Relaxed point defects in TeHf2N2 (P42/mmc)

Each is one defect in a periodic cell, named by the atoms that it adds and removes. Nearby atoms may have rearranged, and its site needn't be the most stable one. Unless it was free, the lattice is the bulk crystal's, which may come from another functional.

Hf in place of one N atom (Hf41N39Te20, charge +2, atomic moments summing to 0.8 μB), loosely relaxed in r2SCAN:
100
Lattice="7.8064 3.9032 0 -3.9032 7.8064 0 3.9032 0 25.1373" pbc="T T T"
Te -0.006 3.898 -0.001
Te 3.813 3.936 0.04
Te 4.014 7.786 0.014
Hf -1.958 7.758 1.664
Hf -0.051 2.079 2.301
Hf 3.928 2.108 2.305
Hf 0.073 5.716 2.272
Hf 3.877 5.892 2.344
Hf 3.846 9.588 2.269
N -1.941 5.851 2.903
N 5.853 5.869 2.964
N 1.933 9.811 2.989
N 1.923 5.93 3.116
N -0.202 7.918 3.238
N 8.005 3.999 3.251
N 0.092 3.858 3.375
N 3.862 3.942 3.405
N 3.857 7.789 3.37
Hf 5.933 3.947 3.972
Hf 1.827 7.874 4.017
Hf 5.844 7.854 4.019
Hf 1.984 4.124 4.207
Hf -1.959 7.606 4.384
Te 1.96 2.002 6.264
Te 5.855 5.826 6.252
Te 1.968 9.831 6.258
Te 1.922 6.006 6.36
Te 5.88 9.56 6.396
Hf 3.918 1.952 8.601
Hf 3.916 5.859 8.618
Hf 7.795 5.855 8.598
Hf 3.886 9.752 8.629
Hf 0.017 5.85 8.656
N 0.002 3.893 9.314
N 3.911 3.901 9.293
N 7.803 3.907 9.293
N 0.01 7.811 9.309
N 3.903 7.804 9.319
N 1.958 1.949 9.536
N 1.96 5.848 9.6
N 5.856 5.857 9.567
N 1.954 9.756 9.578
N 5.853 9.76 9.592
Hf 1.962 3.888 10.308
Hf 5.856 3.906 10.309
Hf -1.952 7.814 10.302
Hf 1.955 7.805 10.326
Hf 5.857 7.807 10.321
Te 0.007 3.902 12.572
Te 3.901 3.905 12.566
Te 7.811 3.908 12.564
Te -0.005 7.809 12.571
Te 3.912 7.81 12.578
Hf 1.952 3.91 14.864
Hf 5.857 3.91 14.861
Hf 9.761 3.909 14.863
Hf 1.954 7.813 14.864
Hf 5.858 7.812 14.866
N 1.954 1.958 15.575
N 5.856 1.959 15.576
N 1.954 5.862 15.579
N 5.857 5.861 15.578
N 5.857 9.764 15.578
N 3.906 3.91 15.848
N 7.808 3.909 15.847
N 0.002 7.813 15.851
N 3.905 7.813 15.852
N 7.809 7.813 15.852
Hf 3.905 1.96 16.555
Hf 0.002 5.862 16.558
Hf 3.905 5.862 16.557
Hf 7.809 5.861 16.556
Hf 3.905 9.766 16.556
Te 1.953 1.969 18.839
Te 5.854 1.97 18.843
Te 1.952 5.873 18.844
Te 5.859 5.871 18.845
Te 5.855 9.773 18.842
Hf 1.946 3.922 21.09
Hf 5.853 3.924 21.093
Hf 9.751 3.921 21.083
Hf 1.954 7.825 21.089
Hf 5.853 7.824 21.093
N 3.899 3.925 21.827
N 7.804 3.923 21.842
N -0.003 7.824 21.814
N 3.902 7.825 21.836
N 7.802 7.822 21.842
N 5.857 1.97 22.094
N 1.947 5.875 22.096
N 5.854 5.872 22.097
N 9.751 5.872 22.085
N 5.85 9.778 22.091
Hf 3.897 1.964 22.767
Hf 3.902 5.871 22.783
Hf 7.805 5.869 22.797
Hf 3.902 9.784 22.79
Hf 7.802 9.776 22.782
Te 11.425 3.948 25.066
Te 4.2 7.81 25.109

Hf in place of one N atom (Hf41N39Te20, charge -2, atomic moments summing to 0.6 μB), loosely relaxed in r2SCAN:
100
Lattice="7.8064 3.9032 0 -3.9032 7.8064 0 3.9032 0 25.1373" pbc="T T T"
Te 3.803 3.966 0.011
Te 4.022 7.824 -0.001
Hf -1.951 7.661 1.625
Hf 0.097 5.711 2.309
Hf 3.824 9.567 2.319
Hf 0.126 2.092 2.357
Hf 3.792 2.104 2.354
Hf 3.928 5.909 2.393
N -1.943 5.827 2.904
N 5.937 5.878 2.977
N 1.875 9.811 2.992
N 1.968 5.918 3.137
N -0.203 7.834 3.069
N 8.032 3.947 3.173
N 0.101 3.888 3.421
N 3.917 4.009 3.403
N 3.864 7.783 3.405
Hf 5.965 3.954 3.91
Hf 1.781 7.867 3.961
Hf 5.877 7.878 4
Hf 2.031 4.043 4.174
Hf -1.947 7.652 4.338
Te 1.953 1.979 6.336
Te 5.857 5.824 6.298
Te 1.954 9.784 6.273
Te 1.906 5.983 6.381
Te 5.894 9.585 6.404
Hf 3.899 1.946 8.581
Hf 0.013 5.844 8.63
Hf 3.907 5.848 8.588
Hf 7.802 5.849 8.589
Hf 3.885 9.746 8.595
N -0.001 3.888 9.329
N 3.898 3.894 9.306
N 7.799 3.899 9.306
N 0.002 7.806 9.324
N 3.893 7.799 9.315
N 1.95 1.944 9.589
N 1.954 5.845 9.618
N 5.846 5.849 9.583
N 1.947 9.754 9.582
N 5.847 9.752 9.603
Hf 1.958 3.888 10.302
Hf 5.852 3.9 10.286
Hf -1.957 7.802 10.29
Hf 1.95 7.804 10.301
Hf 5.847 7.8 10.293
Te 3.9 3.906 12.585
Te 7.802 3.907 12.579
Te -0.005 7.808 12.59
Te 3.902 7.81 12.59
Te 7.799 7.807 12.588
Hf 1.945 3.909 14.872
Hf 5.851 3.91 14.87
Hf 9.755 3.91 14.869
Hf 1.947 7.812 14.876
Hf 5.852 7.812 14.871
N 1.948 1.958 15.576
N 5.85 1.959 15.575
N 1.946 5.861 15.574
N 5.851 5.86 15.575
N 5.851 9.765 15.574
N 3.898 3.911 15.855
N 7.804 3.91 15.851
N -0.007 7.815 15.858
N 3.901 7.814 15.857
N 7.801 7.813 15.858
Hf 3.902 1.961 16.561
Hf -0.004 5.863 16.56
Hf 3.896 5.863 16.56
Hf 7.802 5.861 16.56
Hf 3.898 9.767 16.559
Te 1.946 1.982 18.832
Te 5.848 1.982 18.829
Te 1.945 5.873 18.827
Te 5.857 5.876 18.83
Te 5.851 9.78 18.828
Hf 1.943 3.927 21.128
Hf 5.849 3.933 21.123
Hf 9.748 3.936 21.111
Hf 1.953 7.836 21.105
Hf 5.865 7.831 21.113
N 3.897 3.93 21.827
N 7.8 3.939 21.832
N -0.003 7.841 21.793
N 3.907 7.839 21.794
N 7.805 7.826 21.851
N 5.857 1.978 22.09
N 1.948 5.89 22.075
N 5.855 5.885 22.078
N 9.75 5.878 22.095
N 5.856 9.791 22.066
Hf 3.898 1.971 22.808
Hf 3.904 5.892 22.815
Hf 7.796 5.865 22.844
Hf 3.908 9.781 22.811
Hf 7.803 9.801 22.811
Te 11.432 3.92 25.016
Te 4.173 7.85 25.012
Te 3.903 3.93 25.099

Hf in place of one Te atom (Hf41N40Te19, charge +2), relaxed in r2SCAN:
100
Lattice="7.8064 3.9032 0 -3.9032 7.8064 0 3.9032 0 25.1373" pbc="T T T"
Te -0.96 7.881 -0.001
Te 3.542 7.914 -0.002
Hf -0.021 5.819 2.349
Hf 3.926 5.896 2.348
Hf 0.023 2.044 2.406
Hf 3.904 1.955 2.366
Hf 3.883 9.669 2.408
N 1.953 5.857 3.007
N 1.976 1.98 3.11
N 7.807 3.905 3.138
N -1.963 5.822 3.073
N 5.868 5.892 3.073
N 1.929 9.733 3.112
N 3.927 3.931 3.257
N -0.022 7.782 3.256
N 0.014 3.956 3.377
N 3.891 7.756 3.378
Hf 5.869 3.918 4.027
Hf -1.964 7.796 4.026
Hf 1.987 3.943 4.075
Hf 1.918 7.77 4.076
Hf 5.856 7.808 4.117
Te 1.955 1.942 6.291
Te 5.861 5.831 6.304
Te -1.958 5.884 6.305
Te 1.948 5.86 6.307
Te 1.952 9.766 6.292
Hf 3.903 1.954 8.599
Hf -0.005 5.858 8.606
Hf 3.907 5.857 8.605
Hf 7.811 5.855 8.602
Hf 3.897 9.762 8.603
N -0.001 3.904 9.294
N 3.902 3.905 9.296
N 7.806 3.905 9.3
N 0 7.81 9.295
N 3.903 7.809 9.295
N 1.952 1.954 9.569
N 1.951 5.857 9.566
N 5.854 5.857 9.57
N 1.95 9.76 9.57
N 5.855 9.76 9.571
Hf 1.951 3.906 10.292
Hf 5.854 3.905 10.295
Hf -1.951 7.809 10.295
Hf 1.95 7.808 10.292
Hf 5.854 7.808 10.293
Te 0.002 3.903 12.566
Te 3.898 3.903 12.567
Te 7.805 3.904 12.566
Te 0.001 7.805 12.565
Te 3.904 7.806 12.565
Hf 1.952 3.901 14.837
Hf 5.856 3.901 14.837
Hf 9.757 3.9 14.835
Hf 1.952 7.805 14.835
Hf 5.855 7.804 14.837
N 1.951 1.949 15.559
N 5.856 1.95 15.56
N 1.952 5.853 15.561
N 5.856 5.853 15.564
N 5.854 9.756 15.561
N 3.903 3.901 15.836
N 7.806 3.9 15.835
N 0 7.804 15.83
N 3.904 7.805 15.834
N 7.807 7.805 15.837
Hf 3.909 1.948 16.526
Hf -0.005 5.854 16.527
Hf 3.899 5.853 16.525
Hf 7.811 5.852 16.524
Hf 3.903 9.755 16.531
Te 5.848 1.94 18.837
Te 9.767 5.822 18.826
Te 1.939 5.882 18.826
Te 5.863 5.85 18.823
Te 5.862 9.77 18.84
Hf 1.953 3.901 21.014
Hf 5.891 3.939 21.055
Hf 9.773 3.914 21.105
Hf 1.942 7.792 21.104
Hf 5.823 7.766 21.056
N 3.919 3.952 21.753
N 7.796 7.753 21.754
N 7.831 3.927 21.874
N 3.883 7.778 21.875
N 5.881 1.976 22.02
N 0.003 7.804 21.992
N 5.834 9.729 22.021
N 1.942 5.818 22.057
N 5.858 5.852 22.125
N 9.773 5.888 22.057
Hf 3.928 2.04 22.724
Hf 7.788 9.667 22.725
Hf 3.884 5.813 22.782
Hf 7.831 5.892 22.783
Hf 3.906 9.757 22.765
Hf 3.907 0.009 25.132
Te 4.274 3.795 25.133
Te 8.771 3.818 25.133

Hf in place of one Te atom (Hf41N40Te19, charge -2), relaxed in r2SCAN:
100
Lattice="7.8064 3.9032 0 -3.9032 7.8064 0 3.9032 0 25.1373" pbc="T T T"
Te -0.743 7.832 -0.002
Te 3.693 8.283 0.002
Hf -0.045 5.855 2.328
Hf 3.94 5.877 2.328
Hf 3.9 1.961 2.352
Hf 0.008 1.855 2.505
Hf 3.889 9.874 2.507
N 1.948 5.866 2.984
N 2.001 1.969 3.203
N -1.936 5.858 3.188
N 5.834 5.872 3.184
N 1.896 9.762 3.206
N 3.883 3.946 3.263
N 0.013 7.785 3.264
N -0.006 3.957 3.359
N 3.904 7.772 3.364
N 7.804 3.914 3.581
Hf 1.942 3.948 4.026
Hf 1.955 7.783 4.028
Hf 5.801 3.919 4.103
Hf -1.904 7.811 4.105
Hf 5.852 7.816 4.092
Te 1.948 5.865 6.32
Te 1.965 1.992 6.369
Te -1.936 5.866 6.381
Te 5.847 5.867 6.379
Te 1.937 9.736 6.369
Hf 3.905 1.958 8.607
Hf -0.006 5.86 8.602
Hf 3.912 5.862 8.6
Hf 7.813 5.86 8.608
Hf 3.901 9.765 8.608
N 0.001 3.91 9.313
N 3.905 3.911 9.314
N 7.808 3.909 9.318
N 0 7.811 9.315
N 3.906 7.811 9.313
N 1.952 1.959 9.611
N 1.953 5.86 9.582
N 5.854 5.86 9.606
N 1.954 9.762 9.611
N 5.858 9.764 9.608
Hf 1.954 3.913 10.291
Hf 5.855 3.909 10.298
Hf -1.948 7.813 10.299
Hf 1.954 7.808 10.292
Hf 5.858 7.812 10.296
Te 0.002 3.904 12.565
Te 3.901 3.904 12.566
Te 7.805 3.904 12.567
Te 0.004 7.805 12.563
Te 3.906 7.805 12.564
Hf 1.952 3.898 14.835
Hf 5.856 3.901 14.839
Hf 9.758 3.896 14.832
Hf 1.955 7.801 14.832
Hf 5.856 7.796 14.839
N 1.952 1.946 15.523
N 5.855 1.948 15.519
N 1.955 5.85 15.525
N 5.857 5.849 15.549
N 5.858 9.751 15.519
N 3.904 3.898 15.817
N 7.809 3.898 15.815
N 0.002 7.8 15.813
N 3.905 7.799 15.815
N 7.809 7.799 15.817
Hf 3.908 1.945 16.522
Hf -0.003 5.849 16.522
Hf 3.897 5.847 16.53
Hf 7.816 5.849 16.529
Hf 3.904 9.752 16.523
Te 1.944 1.939 18.75
Te 5.866 1.97 18.763
Te 1.957 5.845 18.753
Te 5.862 5.847 18.811
Te 5.849 9.716 18.761
Hf 1.953 3.893 21.038
Hf 9.712 3.897 21.024
Hf 2.006 7.788 21.029
Hf 5.852 3.925 21.102
Hf 5.865 7.76 21.106
N 0.003 7.795 21.549
N 3.902 3.937 21.766
N 7.813 7.752 21.771
N 5.911 1.948 21.924
N 7.794 3.924 21.865
N 1.973 5.837 21.949
N 9.743 5.851 21.94
N 3.923 7.763 21.87
N 5.805 9.74 21.928
N 5.858 5.842 22.147
Hf 3.917 1.834 22.623
Hf 7.798 9.853 22.626
Hf 3.866 5.826 22.805
Hf 7.852 5.849 22.801
Hf 3.906 9.745 22.779
Hf 3.902 0.001 25.133
Te 4.11 3.441 25.128
Te 8.548 3.892 25.133

Hf in place of one Te atom (Hf41N40Te19, charge +1, atomic moments summing to 0.6 μB), relaxed in r2SCAN:
100
Lattice="7.8064 3.9032 0 -3.9032 7.8064 0 3.9032 0 25.1373" pbc="T T T"
Hf 3.905 1.954 2.346
Hf -0.024 5.831 2.33
Hf 3.929 5.884 2.329
Hf 0.02 1.999 2.406
Hf 3.885 9.717 2.404
N 1.953 5.857 2.994
N 1.983 1.976 3.121
N -1.956 5.829 3.089
N 5.86 5.885 3.088
N 1.922 9.738 3.122
N 7.807 3.906 3.219
N 3.92 3.932 3.258
N -0.015 7.781 3.259
N 0.01 3.948 3.357
N 3.895 7.765 3.355
Hf 5.854 3.916 4.034
Hf -1.949 7.797 4.034
Hf 1.975 3.939 4.051
Hf 1.93 7.775 4.052
Hf 5.855 7.808 4.093
Te 1.951 1.949 6.303
Te 5.861 5.831 6.314
Te -1.958 5.881 6.315
Te 1.947 5.856 6.302
Te 1.954 9.766 6.304
Hf 3.903 1.954 8.593
Hf -0.005 5.857 8.597
Hf 3.907 5.856 8.597
Hf 7.811 5.855 8.597
Hf 3.898 9.761 8.598
N -0.001 3.905 9.295
N 3.903 3.905 9.296
N 7.806 3.905 9.3
N -0.001 7.808 9.295
N 3.903 7.808 9.295
N 1.952 1.954 9.575
N 1.951 5.857 9.567
N 5.854 5.856 9.574
N 1.951 9.759 9.576
N 5.855 9.76 9.575
Hf 1.952 3.906 10.289
Hf 5.854 3.905 10.292
Hf -1.951 7.808 10.291
Hf 1.95 7.807 10.289
Hf 5.855 7.808 10.29
Te 3.901 3.902 12.567
Te 7.803 3.905 12.568
Te 0.001 7.805 12.565
Te 3.907 7.806 12.566
Te 7.805 7.806 12.566
Hf 1.952 3.902 14.841
Hf 5.856 3.902 14.843
Hf 9.757 3.901 14.839
Hf 1.953 7.805 14.839
Hf 5.855 7.803 14.843
N 1.951 1.949 15.556
N 5.856 1.95 15.556
N 1.953 5.853 15.558
N 5.856 5.853 15.565
N 5.855 9.756 15.556
N 3.903 3.901 15.837
N 7.807 3.901 15.837
N 0.001 7.804 15.831
N 3.904 7.804 15.836
N 7.807 7.805 15.837
Hf 3.909 1.948 16.533
Hf -0.005 5.854 16.534
Hf 3.899 5.853 16.535
Hf 7.812 5.853 16.534
Hf 3.904 9.756 16.538
Te 5.858 1.944 18.826
Te 9.76 5.829 18.816
Te 1.95 5.878 18.816
Te 5.86 5.853 18.828
Te 5.849 9.759 18.828
Hf 1.954 3.901 21.037
Hf 5.879 3.935 21.079
Hf 9.758 3.912 21.096
Hf 1.955 7.794 21.096
Hf 5.835 7.77 21.079
N 3.915 3.945 21.773
N 7.8 7.761 21.773
N 7.825 3.928 21.871
N 0.002 7.804 21.912
N 3.89 7.778 21.87
N 5.888 1.972 22.008
N 1.949 5.825 22.041
N 9.765 5.881 22.041
N 5.827 9.734 22.009
N 5.857 5.853 22.136
Hf 3.925 1.994 22.725
Hf 7.79 9.711 22.724
Hf 3.881 5.826 22.8
Hf 7.834 5.88 22.8
Hf 3.905 9.756 22.784
Te 4.233 3.737 25.133
Te 8.683 3.847 25.132
Hf 0.002 7.806 25.133
Te 3.032 7.862 25.133
Te 7.481 7.97 25.132

Hf in place of one Te atom (Hf41N40Te19, charge -1, atomic moments summing to 0.6 μB), relaxed in r2SCAN:
100
Lattice="7.8064 3.9032 0 -3.9032 7.8064 0 3.9032 0 25.1373" pbc="T T T"
Te 4.749 3.89 -0.001
Te 3.704 8.226 0.002
Hf 3.904 1.971 2.346
Hf -0.038 5.836 2.325
Hf 3.934 5.888 2.319
Hf -0.005 1.883 2.489
Hf 3.873 9.852 2.491
N 1.948 5.861 2.977
N -1.946 5.865 3.149
N 1.995 1.962 3.164
N 5.832 5.871 3.163
N 1.896 9.766 3.195
N 3.889 3.944 3.261
N 0.009 7.785 3.261
N -0.008 3.959 3.364
N 3.896 7.771 3.362
N 7.795 3.918 3.533
Hf 1.949 3.943 4.026
Hf 1.945 7.779 4.033
Hf 5.801 3.924 4.111
Hf -1.908 7.811 4.094
Hf 5.845 7.823 4.088
Te 1.947 5.864 6.314
Te 1.96 1.988 6.351
Te 5.842 5.874 6.369
Te 1.937 9.735 6.36
Te 5.859 9.769 6.365
Hf 3.902 1.958 8.603
Hf -0.008 5.86 8.598
Hf 3.909 5.862 8.599
Hf 7.81 5.86 8.604
Hf 3.896 9.764 8.604
N -0.002 3.91 9.306
N 3.903 3.911 9.308
N 7.805 3.909 9.309
N -0.003 7.811 9.306
N 3.903 7.811 9.308
N 1.949 1.958 9.6
N 1.949 5.86 9.576
N 5.853 5.861 9.598
N 1.951 9.762 9.603
N 5.854 9.764 9.597
Hf 1.951 3.912 10.29
Hf 5.853 3.909 10.296
Hf -1.952 7.812 10.295
Hf 1.949 7.807 10.29
Hf 5.854 7.812 10.295
Te 0.002 3.903 12.565
Te 3.9 3.904 12.566
Te 7.802 3.905 12.567
Te 0.005 7.805 12.564
Te 3.903 7.806 12.566
Hf 1.953 3.899 14.836
Hf 5.856 3.901 14.841
Hf 9.758 3.898 14.834
Hf 1.953 7.801 14.837
Hf 5.854 7.796 14.839
N 1.952 1.946 15.531
N 5.855 1.947 15.531
N 1.953 5.85 15.535
N 5.857 9.751 15.527
N 5.855 5.849 15.555
N 3.903 3.898 15.825
N 7.809 3.898 15.823
N 0 7.801 15.822
N 3.903 7.799 15.824
N 7.808 7.8 15.823
Hf 3.908 1.945 16.527
Hf -0.005 5.849 16.526
Hf 3.898 5.847 16.534
Hf 7.814 5.85 16.531
Hf 3.905 9.752 16.528
Te 1.946 1.947 18.759
Te 5.864 1.964 18.778
Te 1.959 5.848 18.767
Te 5.857 5.843 18.818
Te 5.848 9.715 18.771
Hf 1.946 3.897 21.042
Hf 9.71 3.9 21.018
Hf 2.002 7.789 21.037
Hf 5.858 3.919 21.103
Hf 5.854 7.755 21.099
N -0.005 7.799 21.595
N 3.901 3.937 21.764
N 7.805 7.748 21.771
N 7.798 3.921 21.868
N 3.919 7.763 21.871
N 5.805 9.744 21.937
N 5.905 1.94 21.965
N 1.964 5.844 21.983
N 9.741 5.85 21.964
N 5.858 5.837 22.155
Hf 3.903 1.86 22.643
Hf 7.782 9.829 22.636
Hf 3.872 5.808 22.807
Hf 7.844 5.859 22.81
Hf 3.909 9.753 22.786
Te 4.135 3.507 25.129
Hf 0.115 7.79 25.13
Te 3.171 7.837 25.132
